Relaxed structures from a DFT study of N on Te's site in free-standing monolayer GaTe

They can include metastable forms and reference structures, such as a clean host or a free molecule. Learned potentials proposed many of the starting structures, and made any amorphous part.

A slab (Ga72NTe71, charge +2, net moment 1 μB), relaxed in r2SCAN+rVV10:
144
Lattice="24.3866 0 0 -12.1933 21.1194 0 0 0 21" pbc="T T F"
Te 0.11 2.322 7.658
Te 4.191 2.353 7.959
Te -10.087 19.889 8.001
Te 10.034 19.933 8.017
Te 8.196 2.352 8.088
Te 2.054 5.932 8.06
Te 6.141 5.899 8.103
Te -4.03 16.376 8.14
Te 8.097 16.417 8.135
Te 12.178 16.412 8.133
Te -6.022 19.914 8.052
Te -1.999 19.926 8.121
Te 6.043 19.933 8.144
Te 12.237 2.345 8.164
Te 16.314 2.35 8.24
Te 10.196 5.88 8.153
Te 14.255 5.868 8.207
Te -0.02 9.351 8.179
Te 4.073 9.4 8.164
Te 8.145 9.408 8.16
Te 12.208 9.391 8.177
Te 16.275 9.362 8.217
Te -6.069 12.839 8.192
Te -2.029 12.85 8.192
Te 2.022 12.873 8.18
Te 6.097 12.907 8.168
Te 10.155 12.909 8.15
Te 14.229 12.884 8.162
Te -8.097 16.378 8.168
Te 0.005 16.393 8.161
Te 4.044 16.401 8.16
Te 2.03 19.938 8.175
Te 20.389 2.355 8.311
Te 18.311 5.843 8.266
Te -4.03 9.284 8.254
Te -1.992 5.657 8.491
Ga 2.052 3.47 9.024
Ga -12.163 21.107 8.982
Ga 4.142 0.013 9.231
Ga 6.167 3.539 9.317
Ga -10.151 17.58 9.323
Ga 10.133 17.624 9.329
Ga 8.173 0.005 9.351
Ga -1.679 3.149 9.4
Ga 10.199 3.529 9.4
Ga 0.053 7.031 9.444
Ga 4.104 7.04 9.37
Ga 12.21 7.05 9.444
Ga 8.164 7.06 9.402
Ga 2.022 10.53 9.439
Ga 6.11 10.567 9.431
Ga 10.174 10.571 9.432
Ga -4.048 14.046 9.438
Ga 16.274 14.021 9.415
Ga -0.003 14.054 9.442
Ga 4.054 14.059 9.431
Ga 8.127 14.084 9.423
Ga 12.189 14.063 9.403
Ga -6.045 17.59 9.353
Ga -2.015 17.587 9.406
Ga 2.024 17.583 9.429
Ga 6.066 17.587 9.411
Ga 0 21.115 9.42
Ga 8.043 21.089 9.426
Ga 14.244 3.522 9.459
Ga 18.317 3.522 9.547
Ga 16.263 7.032 9.501
Ga -2.025 10.523 9.487
Ga 14.232 10.55 9.452
Ga 18.314 10.503 9.485
Ga 4.043 21.104 9.457
Ga 20.319 6.971 9.575
N -1.171 2.503 11.132
Ga 23.718 0.65 11.195
Ga 2.312 3.661 11.444
Ga 4.065 0.009 11.662
Ga 6.141 3.556 11.746
Ga 8.128 0.008 11.778
Ga 10.153 3.533 11.827
Ga 4.114 7.042 11.802
Ga 8.155 7.066 11.83
Ga 12.181 14.113 11.832
Ga 16.236 14.096 11.846
Ga -6.078 17.617 11.791
Ga -2.034 17.596 11.833
Ga 6.056 17.582 11.838
Ga 10.157 17.718 11.759
Ga -10.224 17.759 11.775
Ga -0.032 21.116 11.847
Ga 14.18 3.529 11.885
Ga 0.049 7.034 11.858
Ga 12.187 7.06 11.872
Ga 16.224 7.059 11.93
Ga -2.031 10.532 11.914
Ga 2.019 10.532 11.869
Ga 6.11 10.572 11.859
Ga 10.167 10.59 11.86
Ga 14.213 10.579 11.879
Ga 18.281 10.552 11.915
Ga -4.063 14.066 11.865
Ga -0.009 14.061 11.869
Ga 4.051 14.058 11.858
Ga 8.14 14.12 11.85
Ga 2.013 17.582 11.858
Ga 4.01 21.101 11.885
Ga 7.969 21.094 11.864
Ga 18.186 3.564 11.972
Ga 20.238 7.035 11.994
Ga 22.14 3.397 12.317
Te -10.379 20.25 12.631
Te 4.019 2.352 12.928
Te 10.222 20.185 12.907
Te 2.05 5.732 13.028
Te -8.179 16.523 12.98
Te 12.175 16.526 13.007
Te -6.142 19.982 12.994
Te 8.098 2.344 13.059
Te 12.147 2.339 13.12
Te 6.114 5.855 13.068
Te 10.15 5.868 13.108
Te 4.066 9.356 13.107
Te 8.137 9.398 13.116
Te 12.182 9.408 13.138
Te -6.117 12.936 13.128
Te -2.039 12.894 13.149
Te 2.024 12.876 13.127
Te 6.108 12.928 13.118
Te 10.165 12.95 13.118
Te 14.204 12.953 13.112
Te -4.083 16.436 13.087
Te -0.022 16.414 13.119
Te 4.047 16.403 13.118
Te 8.161 16.515 13.071
Te -2.077 19.945 13.09
Te 1.979 19.928 13.127
Te 16.178 2.323 13.175
Te -1.997 5.825 13.163
Te 14.19 5.869 13.162
Te 0.007 9.337 13.176
Te -4.065 9.39 13.216
Te 16.233 9.413 13.175
Te 6.017 19.894 13.161
Te 20.101 2.234 13.342
Te 18.227 5.877 13.267

A slab (Ga72NTe71, charge +2, net moment 1 μB), relaxed in r2SCAN+rVV10:
144
Lattice="24.3866 0 0 -12.1933 21.1194 0 0 0 21" pbc="T T F"
Te 0 2.347 7.929
Te -6.064 19.931 8.045
Te 6.065 19.93 8.036
Te 4.085 2.347 8.077
Te 8.136 2.347 8.09
Te 16.249 2.345 8.093
Te 20.302 2.343 8.077
Te 12.193 2.35 8.121
Te -2.038 5.884 8.092
Te 2.043 5.884 8.083
Te 6.116 5.877 8.066
Te 10.165 5.868 8.118
Te 14.22 5.868 8.12
Te 18.27 5.876 8.077
Te -4.069 9.397 8.098
Te 0.002 9.424 8.051
Te 4.07 9.394 8.09
Te 8.131 9.39 8.115
Te 12.193 9.386 8.119
Te 16.254 9.392 8.115
Te -6.098 12.905 8.114
Te -2.035 12.915 8.099
Te 2.036 12.914 8.097
Te 6.098 12.904 8.116
Te 10.158 12.899 8.12
Te 14.229 12.899 8.118
Te -8.119 16.418 8.102
Te -4.059 16.421 8.1
Te 0 16.427 8.118
Te 4.061 16.422 8.098
Te 8.12 16.419 8.098
Te 12.193 16.404 8.088
Te -10.147 19.935 8.091
Te -2.026 19.946 8.101
Te 2.027 19.946 8.1
Te 10.146 19.934 8.083
Ga -0.003 0.037 9.235
Ga -2.004 3.497 9.236
Ga 2.004 3.501 9.237
Ga 8.133 -0.001 9.346
Ga 6.113 3.539 9.327
Ga 18.275 3.533 9.327
Ga 4.092 7.045 9.325
Ga 20.297 7.046 9.325
Ga 0.006 7.088 9.292
Ga -2.029 10.569 9.345
Ga 2.035 10.568 9.345
Ga -6.085 17.604 9.347
Ga 6.086 17.606 9.345
Ga 10.162 17.582 9.325
Ga 14.223 17.58 9.325
Ga -8.08 21.103 9.294
Ga 4.064 21.113 9.345
Ga 8.08 21.096 9.294
Ga 12.194 -0.001 9.366
Ga 10.157 3.521 9.372
Ga 14.228 3.52 9.371
Ga 8.132 7.043 9.364
Ga 12.191 7.043 9.38
Ga 16.25 7.046 9.364
Ga 6.097 10.558 9.371
Ga 10.162 10.554 9.38
Ga 14.223 10.555 9.382
Ga 18.286 10.561 9.373
Ga -8.127 14.075 9.373
Ga -4.065 14.08 9.368
Ga 0.002 14.076 9.363
Ga 4.064 14.081 9.366
Ga 8.127 14.078 9.371
Ga 12.194 14.065 9.364
Ga -2.034 17.603 9.364
Ga 2.036 17.602 9.363
Ga -0.001 0.474 11.699
Ga -1.623 3.281 11.699
Ga 1.622 3.285 11.697
Ga 0.005 7.073 11.727
Ga -8.095 21.11 11.726
Ga 8.096 21.105 11.724
Ga 8.12 0.003 11.774
Ga 12.194 0.001 11.795
Ga 6.027 3.535 11.753
Ga 10.134 3.519 11.802
Ga 14.25 3.518 11.803
Ga 18.361 3.53 11.755
Ga 4.046 6.974 11.752
Ga 8.118 7.035 11.794
Ga 12.191 7.039 11.809
Ga 16.263 7.038 11.795
Ga 20.344 6.974 11.755
Ga -6.088 10.543 11.802
Ga 6.084 10.54 11.801
Ga -2.026 10.556 11.774
Ga 2.032 10.555 11.773
Ga 10.159 10.555 11.809
Ga 14.226 10.557 11.809
Ga -8.136 14.095 11.803
Ga -4.067 14.079 11.795
Ga 0.002 14.071 11.794
Ga 4.067 14.08 11.794
Ga 8.136 14.098 11.803
Ga 12.194 14.08 11.796
Ga -6.095 17.614 11.775
Ga -2.039 17.605 11.794
Ga 2.041 17.605 11.793
Ga 6.096 17.615 11.773
Ga 10.202 17.658 11.755
Ga 14.183 17.656 11.756
Ga 4.078 21.117 11.773
N 0 2.348 12.086
Te 20.504 2.347 12.877
Te 3.882 2.351 12.877
Te -1.942 5.71 12.863
Te 1.946 5.708 12.87
Te -10.25 20.106 12.865
Te 10.25 20.106 12.871
Te 8.056 2.346 13.03
Te 12.193 2.348 13.047
Te 16.33 2.344 13.027
Te 6.07 5.851 13.042
Te 18.316 5.85 13.034
Te -4.028 9.328 13.021
Te 4.029 9.325 13.027
Te 0.002 9.373 13.031
Te -2.034 12.894 13.046
Te 2.036 12.893 13.046
Te -4.077 16.432 13.047
Te 0.001 16.427 13.038
Te 4.079 16.432 13.046
Te -8.159 16.488 13.019
Te 8.159 16.489 13.021
Te 12.192 16.456 13.024
Te -6.109 19.957 13.04
Te -2.044 19.957 13.045
Te 2.046 19.957 13.044
Te 6.112 19.956 13.045
Te 10.148 5.863 13.057
Te 14.236 5.863 13.057
Te 8.118 9.378 13.059
Te 12.193 9.386 13.071
Te 16.267 9.379 13.062
Te -6.096 12.906 13.056
Te 6.096 12.905 13.051
Te 10.161 12.916 13.056
Te 14.225 12.915 13.06

A slab (Ga72NTe71, net moment 1 μB), relaxed in r2SCAN+rVV10:
144
Lattice="24.3866 0 0 -12.1933 21.1194 0 0 0 21" pbc="T T F"
Te 0.001 2.347 7.894
Te 4.069 2.346 8.105
Te 8.127 2.348 8.143
Te 16.26 2.348 8.143
Te 20.318 2.346 8.104
Te -2.033 5.871 8.103
Te 2.034 5.871 8.103
Te 6.105 5.871 8.119
Te 18.282 5.871 8.118
Te -4.065 9.385 8.142
Te 0 9.409 8.093
Te 4.065 9.385 8.142
Te -2.034 12.91 8.142
Te 2.035 12.91 8.143
Te -8.131 16.427 8.143
Te -4.063 16.423 8.143
Te 0 16.427 8.148
Te 4.063 16.423 8.144
Te 8.131 16.427 8.143
Te 12.194 16.418 8.119
Te -10.157 19.943 8.106
Te -6.077 19.935 8.093
Te -2.028 19.947 8.143
Te 2.029 19.947 8.143
Te 6.077 19.935 8.094
Te 10.158 19.943 8.107
Te 12.194 2.352 8.163
Te 10.162 5.867 8.162
Te 14.225 5.867 8.162
Te 8.13 9.388 8.162
Te 12.193 9.387 8.168
Te 16.257 9.388 8.162
Te -6.101 12.905 8.163
Te 6.101 12.904 8.163
Te 10.161 12.906 8.162
Te 14.226 12.906 8.162
Ga 0 0.075 9.285
Ga -1.966 3.483 9.284
Ga 1.968 3.483 9.285
Ga 0 7.064 9.343
Ga -8.108 21.108 9.345
Ga 8.108 21.108 9.345
Ga 12.194 -0.001 9.408
Ga 6.083 3.527 9.379
Ga 10.153 3.518 9.417
Ga 14.234 3.518 9.417
Ga 18.304 3.526 9.378
Ga 4.063 7.025 9.378
Ga 8.122 7.036 9.41
Ga 12.194 7.039 9.423
Ga 16.266 7.036 9.41
Ga 20.324 7.025 9.377
Ga -6.09 10.554 9.416
Ga -2.025 10.558 9.389
Ga 2.025 10.558 9.39
Ga 6.091 10.554 9.417
Ga 10.16 10.561 9.424
Ga 14.227 10.561 9.423
Ga -8.13 14.088 9.417
Ga -4.063 14.081 9.408
Ga 0 14.079 9.403
Ga 4.063 14.081 9.409
Ga 8.131 14.088 9.417
Ga 12.194 14.089 9.41
Ga -6.095 17.608 9.39
Ga -2.033 17.601 9.404
Ga 2.034 17.601 9.404
Ga 6.095 17.608 9.391
Ga 10.173 17.607 9.379
Ga 14.214 17.608 9.378
Ga -4.071 21.114 9.39
Ga 4.071 21.114 9.391
Ga 0.001 0.473 11.727
Ga -1.623 3.285 11.726
Ga 1.623 3.286 11.726
Ga 8.111 -0.001 11.817
Ga 12.194 0 11.834
Ga 16.276 -0.002 11.818
Ga 20.317 -0.002 11.77
Ga 6 3.522 11.803
Ga 10.132 3.515 11.844
Ga 14.255 3.515 11.844
Ga 18.386 3.522 11.802
Ga -4.018 6.956 11.801
Ga 0.001 7.046 11.768
Ga 4.018 6.956 11.801
Ga 8.108 7.028 11.838
Ga 12.194 7.035 11.85
Ga 16.279 7.028 11.837
Ga -6.077 10.537 11.844
Ga -2.021 10.545 11.816
Ga 2.022 10.545 11.817
Ga 6.078 10.537 11.844
Ga 10.157 10.563 11.85
Ga 14.231 10.563 11.85
Ga -8.139 14.109 11.844
Ga -4.064 14.08 11.833
Ga 0 14.074 11.831
Ga 4.064 14.08 11.834
Ga 8.139 14.108 11.845
Ga 12.194 14.105 11.838
Ga -6.104 17.617 11.818
Ga -2.037 17.603 11.831
Ga 2.037 17.603 11.831
Ga 6.105 17.617 11.818
Ga -10.211 17.682 11.802
Ga 10.211 17.682 11.803
Ga -8.122 21.117 11.77
N 0 2.348 12.163
Te 3.877 2.348 12.954
Te 20.509 2.348 12.955
Te -1.939 5.706 12.954
Te 1.94 5.706 12.954
Te -10.254 20.107 12.954
Te 10.255 20.107 12.954
Te 8.055 2.346 13.068
Te 12.194 2.348 13.089
Te 16.332 2.346 13.067
Te 6.063 5.848 13.087
Te 18.324 5.848 13.086
Te 10.148 5.863 13.099
Te 14.24 5.863 13.099
Te -4.026 9.323 13.067
Te 4.027 9.323 13.067
Te 0 9.361 13.076
Te 8.119 9.377 13.099
Te 12.194 9.387 13.106
Te 16.269 9.377 13.099
Te -6.097 12.906 13.089
Te -2.033 12.892 13.084
Te 2.033 12.892 13.084
Te 6.097 12.906 13.089
Te 10.165 12.921 13.1
Te 14.223 12.921 13.099
Te -4.077 16.433 13.084
Te 0 16.426 13.086
Te 4.077 16.433 13.084
Te -8.165 16.492 13.068
Te 8.165 16.491 13.069
Te 12.194 16.465 13.087
Te -6.118 19.959 13.079
Te -2.044 19.955 13.084
Te 2.044 19.954 13.084
Te 6.119 19.959 13.079

A slab (Ga72NTe71, charge +1), relaxed in r2SCAN+rVV10:
144
Lattice="24.3866 0 0 -12.1933 21.1194 0 0 0 21" pbc="T T F"
Te 0 2.348 7.934
Te 0 9.423 8.042
Te -6.066 19.93 8.045
Te 6.066 19.93 8.045
Te 4.085 2.346 8.082
Te 8.136 2.348 8.092
Te 16.25 2.348 8.091
Te 20.301 2.346 8.082
Te 12.193 2.351 8.122
Te -2.041 5.888 8.08
Te 2.042 5.887 8.079
Te 6.115 5.878 8.059
Te 10.165 5.868 8.12
Te 14.222 5.868 8.119
Te 18.271 5.878 8.058
Te -4.068 9.394 8.09
Te 4.068 9.394 8.09
Te 8.131 9.39 8.12
Te 12.194 9.388 8.128
Te 16.256 9.391 8.119
Te -6.1 12.906 8.122
Te -2.034 12.914 8.1
Te 2.035 12.913 8.1
Te 6.1 12.906 8.122
Te 10.16 12.905 8.12
Te 14.227 12.905 8.12
Te -8.125 16.422 8.092
Te -4.061 16.423 8.1
Te 0 16.428 8.11
Te 4.061 16.423 8.1
Te 8.125 16.422 8.092
Te 12.194 16.406 8.059
Te -10.148 19.93 8.082
Te -2.026 19.947 8.1
Te 2.026 19.947 8.1
Te 10.149 19.93 8.083
Ga 0 0.035 9.237
Ga -2.003 3.505 9.235
Ga 2.003 3.505 9.237
Ga 6.113 3.544 9.329
Ga 18.273 3.544 9.329
Ga 4.092 7.044 9.328
Ga 20.294 7.044 9.328
Ga 0.001 7.09 9.292
Ga -2.029 10.565 9.346
Ga 2.03 10.564 9.346
Ga -6.092 17.601 9.348
Ga 6.092 17.601 9.348
Ga 10.173 17.574 9.329
Ga 14.214 17.575 9.329
Ga -8.087 21.097 9.296
Ga -4.062 21.117 9.347
Ga 4.062 21.117 9.347
Ga 8.087 21.096 9.295
Ga 12.193 -0.001 9.369
Ga 10.157 3.521 9.375
Ga 14.229 3.521 9.375
Ga 8.129 7.041 9.367
Ga 12.194 7.041 9.383
Ga 16.258 7.041 9.366
Ga -6.094 10.558 9.375
Ga 6.094 10.558 9.375
Ga 10.161 10.561 9.383
Ga 14.226 10.561 9.384
Ga -8.13 14.085 9.376
Ga -4.062 14.082 9.369
Ga 0 14.079 9.365
Ga 4.063 14.082 9.369
Ga 8.131 14.085 9.376
Ga 12.193 14.082 9.367
Ga -2.033 17.602 9.365
Ga 2.034 17.602 9.365
Ga 0.001 0.474 11.696
Ga -1.622 3.286 11.695
Ga 1.623 3.287 11.695
Ga 0.001 7.073 11.721
Ga -8.101 21.106 11.725
Ga 8.101 21.105 11.725
Ga 8.118 0.001 11.774
Ga 12.193 0.002 11.795
Ga 16.268 0.001 11.774
Ga 6.028 3.539 11.753
Ga 10.135 3.518 11.803
Ga 14.251 3.518 11.803
Ga 18.358 3.539 11.752
Ga 4.046 6.972 11.752
Ga 8.114 7.033 11.795
Ga 12.194 7.037 11.811
Ga 16.272 7.033 11.795
Ga 20.341 6.972 11.752
Ga -6.081 10.54 11.803
Ga 6.081 10.54 11.803
Ga -2.026 10.552 11.773
Ga 2.027 10.552 11.773
Ga 10.157 10.563 11.811
Ga 14.23 10.563 11.811
Ga -8.139 14.106 11.804
Ga -4.064 14.081 11.795
Ga 0 14.075 11.793
Ga 4.065 14.081 11.795
Ga 8.139 14.105 11.804
Ga 12.193 14.098 11.796
Ga -6.101 17.611 11.775
Ga -2.037 17.604 11.793
Ga 2.038 17.604 11.793
Ga 6.102 17.61 11.774
Ga 10.212 17.651 11.753
Ga 14.175 17.651 11.753
N 0 2.349 12.087
Te 3.883 2.35 12.873
Te 20.502 2.35 12.872
Te -1.943 5.712 12.871
Te 1.943 5.712 12.873
Te -10.253 20.102 12.873
Te 10.253 20.102 12.872
Te 8.055 2.346 13.031
Te 16.331 2.346 13.031
Te -4.025 9.324 13.03
Te 4.026 9.324 13.029
Te 0 9.37 13.038
Te -2.033 12.892 13.047
Te 2.034 12.892 13.047
Te -4.078 16.434 13.048
Te 0 16.427 13.048
Te 4.079 16.434 13.048
Te -8.164 16.493 13.031
Te 8.165 16.493 13.031
Te -6.111 19.957 13.04
Te -2.045 19.956 13.047
Te 2.045 19.957 13.048
Te 6.111 19.956 13.039
Te 12.193 2.349 13.05
Te 6.068 5.851 13.053
Te 10.148 5.864 13.06
Te 14.24 5.863 13.06
Te 18.319 5.852 13.052
Te 8.118 9.378 13.06
Te 12.194 9.388 13.066
Te 16.269 9.378 13.06
Te -6.097 12.907 13.051
Te 6.097 12.907 13.05
Te 10.164 12.922 13.06
Te 14.223 12.922 13.06
Te 12.193 16.46 13.054

A slab (Ga72NTe71, charge +1), relaxed in HSE06:
144
Lattice="24.5458 0 0 -12.2729 21.2573 0 0 0 21" pbc="T T F"
Te 0 2.362 7.937
Te 6.155 5.916 8.043
Te 18.39 5.916 8.043
Te 0 9.481 8.024
Te 12.273 16.511 8.042
Te -6.107 20.06 8.025
Te 6.107 20.06 8.024
Te 4.112 2.361 8.059
Te 8.189 2.363 8.072
Te 12.273 2.367 8.1
Te 16.357 2.363 8.07
Te 20.433 2.36 8.06
Te -2.054 5.925 8.059
Te 2.055 5.924 8.058
Te 10.231 5.906 8.1
Te 14.314 5.907 8.099
Te 12.273 9.448 8.107
Te -4.095 9.453 8.071
Te 4.095 9.453 8.072
Te 8.185 9.45 8.1
Te 16.361 9.45 8.1
Te -6.141 12.988 8.1
Te -2.048 12.996 8.076
Te 2.048 12.995 8.076
Te 6.141 12.988 8.1
Te 10.227 12.986 8.1
Te 14.319 12.986 8.1
Te -8.179 16.527 8.072
Te -4.088 16.529 8.077
Te 0 16.534 8.084
Te 4.088 16.529 8.076
Te 8.179 16.527 8.071
Te -10.214 20.059 8.061
Te -2.04 20.077 8.077
Te 2.04 20.076 8.076
Te 10.215 20.059 8.061
Ga 0 0.023 9.207
Ga -2.025 3.532 9.208
Ga 2.026 3.533 9.21
Ga 12.273 -0.001 9.339
Ga 10.224 3.544 9.349
Ga 14.321 3.544 9.348
Ga 6.153 3.565 9.303
Ga 18.391 3.566 9.302
Ga 0.001 7.133 9.268
Ga 4.118 7.089 9.302
Ga 8.184 7.087 9.342
Ga 16.361 7.087 9.342
Ga 20.427 7.09 9.302
Ga -6.136 10.626 9.348
Ga -2.043 10.633 9.318
Ga 2.044 10.633 9.318
Ga 6.136 10.626 9.348
Ga -8.184 14.173 9.348
Ga -4.09 14.172 9.339
Ga 0 14.171 9.334
Ga 4.09 14.172 9.338
Ga 8.184 14.173 9.348
Ga 12.273 14.169 9.342
Ga -6.131 17.714 9.319
Ga -2.046 17.715 9.334
Ga 2.046 17.715 9.334
Ga 6.131 17.713 9.318
Ga 10.238 17.687 9.301
Ga 14.308 17.688 9.302
Ga -8.14 21.235 9.269
Ga 8.14 21.234 9.268
Ga -4.088 21.254 9.319
Ga 4.087 21.254 9.318
Ga 12.273 7.087 9.358
Ga 10.228 10.628 9.358
Ga 14.318 10.628 9.358
Ga 0 0.485 11.709
Ga -1.625 3.302 11.708
Ga 1.626 3.302 11.707
Ga 0.001 7.114 11.723
Ga -8.156 21.245 11.723
Ga 8.157 21.244 11.723
Ga 8.171 0.001 11.772
Ga 12.273 0.001 11.791
Ga 16.374 0.001 11.771
Ga 10.202 3.541 11.803
Ga 14.344 3.541 11.802
Ga 6.066 3.56 11.752
Ga 18.479 3.561 11.751
Ga 4.07 7.016 11.751
Ga 20.475 7.016 11.751
Ga 8.169 7.078 11.797
Ga 12.273 7.083 11.811
Ga 16.377 7.078 11.797
Ga -6.122 10.607 11.802
Ga -2.04 10.619 11.771
Ga 2.041 10.619 11.771
Ga 6.122 10.607 11.803
Ga 10.225 10.63 11.811
Ga 14.321 10.63 11.811
Ga -8.193 14.195 11.803
Ga -4.092 14.171 11.791
Ga 0 14.166 11.787
Ga 4.092 14.171 11.79
Ga 8.193 14.194 11.802
Ga 12.273 14.186 11.796
Ga -6.142 17.724 11.772
Ga -2.05 17.717 11.787
Ga 2.05 17.717 11.787
Ga 6.142 17.723 11.771
Ga 10.278 17.765 11.75
Ga 14.269 17.765 11.751
N 0 2.363 12.08
Te 3.905 2.364 12.867
Te 20.641 2.364 12.865
Te -1.953 5.744 12.866
Te 1.954 5.743 12.867
Te -10.321 20.236 12.863
Te 10.322 20.236 12.863
Te 8.108 2.36 13.022
Te 12.273 2.362 13.042
Te 16.438 2.36 13.021
Te 6.106 5.887 13.044
Te 18.44 5.887 13.044
Te -4.052 9.384 13.021
Te 0 9.428 13.028
Te 4.052 9.384 13.021
Te -6.136 12.991 13.042
Te -2.046 12.976 13.035
Te 2.047 12.976 13.035
Te 6.137 12.991 13.041
Te -4.104 16.54 13.036
Te 0 16.534 13.036
Te 4.105 16.54 13.035
Te -8.217 16.599 13.022
Te 8.218 16.599 13.021
Te 12.273 16.568 13.043
Te -6.153 20.086 13.029
Te -2.058 20.085 13.036
Te 2.058 20.085 13.035
Te 6.153 20.086 13.028
Te 10.214 5.9 13.055
Te 14.332 5.9 13.054
Te 8.171 9.438 13.054
Te 12.273 9.448 13.063
Te 16.375 9.438 13.054
Te 10.23 13.005 13.054
Te 14.316 13.005 13.055

A slab (Ga72NTe71, net moment 1 μB), relaxed in HSE06:
144
Lattice="24.5458 0 0 -12.2729 21.2573 0 0 0 21" pbc="T T F"
Te 0 2.362 7.874
Te 4.095 2.361 8.096
Te 8.181 2.364 8.144
Te 16.366 2.364 8.145
Te 20.451 2.361 8.096
Te -2.046 5.909 8.096
Te 2.047 5.909 8.096
Te 6.145 5.91 8.121
Te 18.401 5.91 8.122
Te -4.092 9.445 8.145
Te 4.092 9.445 8.145
Te 0 9.47 8.095
Te -2.048 12.994 8.144
Te 2.048 12.994 8.144
Te -8.185 16.533 8.144
Te -4.09 16.529 8.143
Te 0 16.533 8.149
Te 4.09 16.529 8.144
Te 8.185 16.533 8.145
Te 12.273 16.523 8.121
Te -10.224 20.073 8.098
Te -6.117 20.065 8.094
Te -2.041 20.077 8.143
Te 2.041 20.077 8.143
Te 6.117 20.065 8.094
Te 10.224 20.073 8.099
Te 12.273 2.367 8.166
Te 10.229 5.906 8.167
Te 14.317 5.906 8.168
Te 8.184 9.448 8.168
Te 12.273 9.448 8.176
Te 16.362 9.448 8.168
Te -6.141 12.988 8.166
Te 6.141 12.988 8.166
Te 10.228 12.989 8.168
Te 14.318 12.989 8.168
Ga 0 0.08 9.264
Ga -1.976 3.503 9.262
Ga 1.977 3.503 9.262
Ga 0 7.106 9.333
Ga -8.164 21.247 9.333
Ga 8.163 21.248 9.333
Ga 12.273 -0.002 9.403
Ga 6.12 3.548 9.37
Ga 10.219 3.54 9.413
Ga 14.327 3.54 9.414
Ga 18.426 3.548 9.37
Ga 4.087 7.069 9.37
Ga 8.175 7.081 9.408
Ga 12.273 7.084 9.424
Ga 16.371 7.081 9.408
Ga 20.459 7.068 9.37
Ga -6.13 10.623 9.414
Ga -2.038 10.626 9.384
Ga 2.038 10.626 9.384
Ga 6.13 10.623 9.414
Ga 10.226 10.629 9.424
Ga 14.32 10.629 9.424
Ga -8.184 14.18 9.413
Ga -4.089 14.172 9.403
Ga 0 14.169 9.398
Ga 4.09 14.172 9.403
Ga 8.184 14.18 9.414
Ga 12.273 14.18 9.408
Ga -6.135 17.722 9.383
Ga -2.047 17.715 9.397
Ga 2.047 17.715 9.398
Ga 6.135 17.722 9.383
Ga 10.24 17.725 9.371
Ga 14.306 17.726 9.37
Ga -4.096 21.252 9.383
Ga 4.097 21.252 9.383
Ga 0.001 0.479 11.738
Ga -1.633 3.305 11.735
Ga 1.632 3.305 11.734
Ga 4.092 0 11.783
Ga 8.163 -0.001 11.836
Ga 16.383 -0.001 11.837
Ga 20.455 -0.001 11.784
Ga 6.037 3.543 11.819
Ga 18.508 3.543 11.82
Ga -4.041 6.999 11.82
Ga 4.041 6.999 11.82
Ga 0 7.086 11.783
Ga -2.035 10.613 11.837
Ga 2.035 10.612 11.837
Ga -6.145 17.731 11.836
Ga 6.145 17.731 11.837
Ga -10.278 17.801 11.82
Ga 10.278 17.801 11.821
Ga 12.273 0 11.855
Ga 10.198 3.537 11.867
Ga 14.348 3.537 11.867
Ga 8.16 7.073 11.862
Ga 12.273 7.08 11.877
Ga 16.385 7.073 11.862
Ga -6.117 10.606 11.868
Ga 6.117 10.605 11.867
Ga 10.223 10.631 11.877
Ga 14.323 10.632 11.877
Ga -8.192 14.2 11.867
Ga -4.091 14.172 11.855
Ga 0 14.165 11.851
Ga 4.091 14.172 11.855
Ga 8.192 14.2 11.867
Ga 12.273 14.197 11.862
Ga -2.051 17.717 11.85
Ga 2.051 17.717 11.851
N 0 2.362 12.157
Te 3.896 2.364 12.963
Te 20.649 2.364 12.962
Te -1.95 5.736 12.963
Te 1.95 5.735 12.964
Te -10.325 20.244 12.963
Te 10.326 20.244 12.963
Te 8.105 2.361 13.079
Te 12.273 2.361 13.105
Te 16.44 2.361 13.08
Te 6.099 5.883 13.098
Te 10.212 5.899 13.117
Te 14.333 5.899 13.117
Te 18.447 5.883 13.098
Te -4.052 9.382 13.08
Te 0 9.417 13.086
Te 4.052 9.381 13.08
Te 8.17 9.437 13.117
Te 12.273 9.448 13.126
Te 16.376 9.438 13.117
Te -6.136 12.991 13.105
Te -2.046 12.975 13.097
Te 2.046 12.975 13.097
Te 6.136 12.991 13.105
Te 10.23 13.006 13.117
Te 14.316 13.006 13.117
Te -4.104 16.541 13.097
Te 0 16.533 13.098
Te 4.104 16.54 13.097
Te -8.22 16.601 13.08
Te 8.22 16.6 13.08
Te 12.273 16.577 13.099
Te -6.162 20.091 13.086
Te -2.058 20.084 13.097
Te 2.058 20.084 13.097
Te 6.163 20.091 13.086
